Relaxed structures: Ag(111) on La2SiO5(−101) (X1 oxyorthosilicate structure)

The metal film is strained to fit the substrate, and the learned potential PET-MAD placed it. DFT then relaxed the substrate's upper half and the film's two nearest planes, with the rest of the film rigid.

The substrate's slab alone (32 La, 80 O and 16 Si atoms), relaxed in r2SCAN+rVV10:
128
Lattice="-9.7047 0 0 0 -14.9259 0 0 0 32.0444" pbc="T T F"
O -1.15 -14.309 5.5
O -1.15 -6.846 5.5
O -4.599 -11.032 5.762
O -4.599 -3.569 5.762
O -7.136 -12.188 5.928
O -7.136 -4.725 5.928
O -2.465 -9.327 6.047
O -2.465 -1.864 6.047
O -7.154 -8.383 6.165
O -7.154 -0.92 6.165
La -8.573 -14.021 6.425
La -2.511 -12.241 6.361
La -8.573 -6.558 6.425
La -2.511 -4.778 6.361
Si -1.699 -8 6.542
Si -1.699 -0.537 6.542
Si -5.698 -11.859 6.633
Si -5.698 -4.396 6.633
La -4.842 -8.775 6.825
La -4.842 -1.312 6.825
La -8.412 -10.226 6.858
La -8.412 -2.763 6.858
O -0.263 -12.048 7.126
O -0.263 -4.585 7.126
O -4.922 -13.15 7.206
O -4.922 -5.688 7.206
O -0.341 -8.408 7.402
O -0.341 -0.945 7.402
O -2.771 -14.604 7.454
O -2.771 -7.141 7.454
O -6.142 -10.715 7.765
O -6.142 -3.252 7.765
O -2.663 -11.723 8.635
O -2.663 -4.26 8.635
O -8.469 -13.94 8.927
O -6.057 -7.782 8.937
O -8.469 -6.477 8.927
O -6.057 -0.319 8.937
O -3.936 -9.323 9.116
O -3.936 -1.86 9.116
O -8.627 -10.262 9.195
O -8.627 -2.799 9.195
La -3.975 -13.834 9.443
La -3.975 -6.371 9.443
La -0.358 -12.128 9.576
La -0.358 -4.665 9.576
Si -3.194 -10.608 9.734
Si -3.194 -3.145 9.734
Si -7.126 -14.349 9.789
Si -7.126 -6.886 9.789
La -0.274 -8.389 9.946
La -0.274 -0.925 9.946
La -6.351 -10.037 10.086
La -6.351 -2.574 10.086
O -1.666 -13.981 10.34
O -1.666 -6.518 10.34
O -6.379 -13.057 10.385
O -6.379 -5.595 10.385
O -4.241 -11.471 10.637
O -1.83 -10.223 10.556
O -4.241 -4.008 10.637
O -1.83 -2.76 10.556
O -7.688 -7.971 10.896
O -7.688 -0.508 10.896
O -4.088 -14.448 11.828
O -4.09 -6.989 11.824
O -7.571 -10.927 12.093
O -7.571 -3.468 12.089
O -0.277 -12.166 12.175
O -0.277 -4.711 12.164
O -5.441 -9.337 12.338
O -5.431 -1.88 12.337
O -0.438 -8.415 12.382
O -0.44 -0.954 12.376
La -5.46 -12.362 12.637
La -5.459 -4.895 12.632
La -1.824 -14.009 12.781
La -1.83 -6.544 12.771
Si -4.678 -8.055 12.934
Si -4.678 -0.593 12.934
Si -8.618 -11.784 13.001
Si -8.619 -4.332 12.99
La -1.747 -2.804 13.147
La -1.746 -10.268 13.151
La -7.836 -8.554 13.274
La -7.837 -1.106 13.281
O -3.182 -12.134 13.529
O -3.186 -4.672 13.519
O -7.881 -13.072 13.616
O -7.878 -5.622 13.6
O -5.75 -14.614 13.774
O -3.346 -8.472 13.807
O -5.744 -7.146 13.777
O -3.343 -1.004 13.808
O -9.147 -10.667 14.099
O -9.149 -3.222 14.093
O -5.665 -11.682 14.954
O -5.665 -4.226 14.951
O -1.76 -13.988 15.33
O -9.031 -7.775 15.285
O -1.771 -6.528 15.306
O -9.054 -0.362 15.261
O -6.887 -9.243 15.512
O -6.888 -1.796 15.513
O -1.829 -10.343 15.612
O -1.842 -2.9 15.594
La -6.971 -13.626 15.898
La -3.394 -12.172 15.868
La -6.958 -6.166 15.892
La -3.397 -4.71 15.857
Si -6.11 -10.537 16.084
Si -6.108 -3.083 16.087
Si -0.405 -14.424 16.185
Si -0.413 -6.909 16.177
La -3.237 -8.374 16.301
La -3.238 -0.915 16.302
La -9.297 -10.126 16.373
La -9.31 -2.738 16.373
O -4.653 -14.011 16.557
O -4.662 -6.554 16.553
O -9.323 -13.113 16.695
O -9.373 -5.563 16.656
O -4.674 -10.207 16.79
O -4.671 -2.753 16.789
O -7.209 -11.361 16.957
O -7.194 -3.919 16.962
O -0.957 -8.052 17.23
O -0.968 -0.646 17.224

The substrate's slab alone (32 La, 80 O and 16 Si atoms), relaxed in r2SCAN+rVV10:
128
Lattice="-9.7047 0 0 0 -14.9259 0 0 0 32.0444" pbc="T T F"
O -1.15 -14.309 5.5
O -1.15 -6.846 5.5
O -4.599 -11.032 5.762
O -4.599 -3.569 5.762
O -7.136 -12.188 5.928
O -7.136 -4.725 5.928
O -2.465 -9.327 6.047
O -2.465 -1.864 6.047
O -7.154 -8.383 6.165
O -7.154 -0.92 6.165
La -8.573 -14.021 6.425
La -2.511 -12.241 6.361
La -8.573 -6.558 6.425
La -2.511 -4.778 6.361
Si -1.699 -8 6.542
Si -1.699 -0.537 6.542
Si -5.698 -11.859 6.633
Si -5.698 -4.396 6.633
La -4.842 -8.775 6.825
La -4.842 -1.312 6.825
La -8.412 -10.226 6.858
La -8.412 -2.763 6.858
O -0.263 -12.048 7.126
O -0.263 -4.585 7.126
O -4.922 -13.15 7.206
O -4.922 -5.688 7.206
O -0.341 -8.408 7.402
O -0.341 -0.945 7.402
O -2.771 -14.604 7.454
O -2.771 -7.141 7.454
O -6.142 -10.715 7.765
O -6.142 -3.252 7.765
O -2.663 -11.723 8.635
O -2.663 -4.26 8.635
O -8.469 -13.94 8.927
O -6.057 -7.782 8.937
O -8.469 -6.477 8.927
O -6.057 -0.319 8.937
O -3.936 -9.323 9.116
O -3.936 -1.86 9.116
O -8.627 -10.262 9.195
O -8.627 -2.799 9.195
La -3.975 -13.834 9.443
La -3.975 -6.371 9.443
La -0.358 -12.128 9.576
La -0.358 -4.665 9.576
Si -3.194 -10.608 9.734
Si -3.194 -3.145 9.734
Si -7.126 -14.349 9.789
Si -7.126 -6.886 9.789
La -0.274 -8.389 9.946
La -0.274 -0.925 9.946
La -6.351 -10.037 10.086
La -6.351 -2.574 10.086
O -1.666 -13.981 10.34
O -1.666 -6.518 10.34
O -6.379 -13.057 10.385
O -6.379 -5.595 10.385
O -4.241 -11.471 10.637
O -1.83 -10.223 10.556
O -4.241 -4.008 10.637
O -1.83 -2.76 10.556
O -7.688 -7.971 10.896
O -7.688 -0.508 10.896
O -4.089 -14.449 11.826
O -4.089 -6.986 11.826
O -7.572 -10.929 12.092
O -7.572 -3.466 12.092
O -0.278 -12.169 12.17
O -0.278 -4.706 12.17
O -5.435 -9.34 12.337
O -5.435 -1.877 12.337
O -0.44 -8.415 12.378
O -0.44 -0.952 12.378
La -5.459 -12.361 12.633
La -5.459 -4.898 12.633
La -1.827 -14.007 12.777
La -1.827 -6.544 12.777
Si -4.678 -8.054 12.933
Si -4.678 -0.591 12.933
Si -8.62 -11.788 12.997
Si -8.62 -4.325 12.997
La -1.749 -10.266 13.149
La -1.749 -2.803 13.149
La -7.837 -8.56 13.277
La -7.837 -1.097 13.277
O -3.185 -12.134 13.524
O -3.185 -4.671 13.524
O -7.882 -13.077 13.611
O -7.882 -5.614 13.611
O -5.749 -14.61 13.773
O -3.345 -8.468 13.808
O -5.749 -7.147 13.773
O -3.345 -1.005 13.808
O -9.149 -10.674 14.097
O -9.149 -3.211 14.097
O -5.667 -11.682 14.95
O -5.667 -4.219 14.95
O -1.767 -13.987 15.321
O -9.047 -7.803 15.27
O -1.767 -6.524 15.321
O -9.047 -0.34 15.27
O -6.887 -9.245 15.511
O -6.887 -1.782 15.511
O -1.838 -10.35 15.602
O -1.838 -2.887 15.602
La -6.971 -13.622 15.895
La -3.399 -12.17 15.861
La -6.971 -6.159 15.895
La -3.399 -4.707 15.861
Si -6.112 -10.538 16.082
Si -6.112 -3.075 16.082
Si -0.411 -14.401 16.181
Si -0.411 -6.938 16.181
La -3.242 -8.373 16.301
La -3.242 -0.91 16.301
La -9.305 -10.157 16.372
La -9.305 -2.694 16.372
O -4.661 -14.011 16.554
O -4.661 -6.548 16.554
O -9.342 -13.078 16.677
O -9.342 -5.615 16.677
O -4.676 -10.21 16.789
O -4.676 -2.748 16.789
O -7.208 -11.369 16.953
O -7.208 -3.906 16.953
O -0.965 -8.084 17.226
O -0.965 -0.621 17.226

The strained film alone (80 Ag atoms), relaxed in r2SCAN+rVV10:
80
Lattice="-9.7047 0 0 0 -14.9259 0 0 0 32.0444" pbc="T T F"
Ag -8.89 -13.477 19.443
Ag -4.037 -13.477 19.443
Ag -6.464 -11.984 19.443
Ag -1.611 -11.984 19.443
Ag -8.89 -10.492 19.443
Ag -4.037 -10.492 19.443
Ag -6.464 -8.999 19.443
Ag -1.611 -8.999 19.443
Ag -8.89 -7.506 19.443
Ag -4.037 -7.506 19.443
Ag -6.464 -6.014 19.443
Ag -1.611 -6.014 19.443
Ag -8.89 -4.521 19.443
Ag -4.037 -4.521 19.443
Ag -6.464 -3.029 19.443
Ag -1.611 -3.029 19.443
Ag -8.89 -1.536 19.443
Ag -4.037 -1.536 19.443
Ag -6.464 -0.043 19.443
Ag -1.611 -0.043 19.443
Ag -7.187 -13.476 21.779
Ag -2.335 -13.476 21.779
Ag -9.613 -11.984 21.779
Ag -4.761 -11.984 21.779
Ag -7.187 -10.491 21.779
Ag -2.335 -10.491 21.779
Ag -9.613 -8.999 21.779
Ag -4.761 -8.999 21.779
Ag -7.187 -7.506 21.779
Ag -2.335 -7.506 21.779
Ag -9.613 -6.013 21.779
Ag -4.761 -6.013 21.779
Ag -7.187 -4.521 21.779
Ag -2.335 -4.521 21.779
Ag -9.613 -3.028 21.779
Ag -4.761 -3.028 21.779
Ag -7.187 -1.536 21.779
Ag -2.335 -1.536 21.779
Ag -9.613 -0.043 21.779
Ag -4.761 -0.043 21.779
Ag -5.491 -13.474 24.105
Ag -0.639 -13.474 24.105
Ag -7.918 -11.982 24.105
Ag -3.065 -11.982 24.105
Ag -5.491 -10.489 24.105
Ag -0.639 -10.489 24.105
Ag -7.918 -8.996 24.105
Ag -3.065 -8.996 24.105
Ag -5.491 -7.504 24.105
Ag -0.639 -7.504 24.105
Ag -7.918 -6.011 24.105
Ag -3.065 -6.011 24.105
Ag -5.491 -4.519 24.105
Ag -0.639 -4.519 24.105
Ag -7.918 -3.026 24.105
Ag -3.065 -3.026 24.105
Ag -5.491 -1.534 24.105
Ag -0.639 -1.534 24.105
Ag -7.918 -0.041 24.105
Ag -3.065 -0.041 24.105
Ag -8.726 -13.474 26.458
Ag -3.874 -13.474 26.458
Ag -6.3 -11.981 26.458
Ag -1.448 -11.981 26.458
Ag -8.726 -10.489 26.458
Ag -3.874 -10.489 26.458
Ag -6.3 -8.996 26.458
Ag -1.448 -8.996 26.458
Ag -8.726 -7.504 26.458
Ag -3.874 -7.504 26.458
Ag -6.3 -6.011 26.458
Ag -1.448 -6.011 26.458
Ag -8.726 -4.519 26.458
Ag -3.874 -4.519 26.458
Ag -6.3 -3.026 26.458
Ag -1.448 -3.026 26.458
Ag -8.726 -1.533 26.458
Ag -3.874 -1.533 26.458
Ag -6.3 -0.041 26.458
Ag -1.448 -0.041 26.458
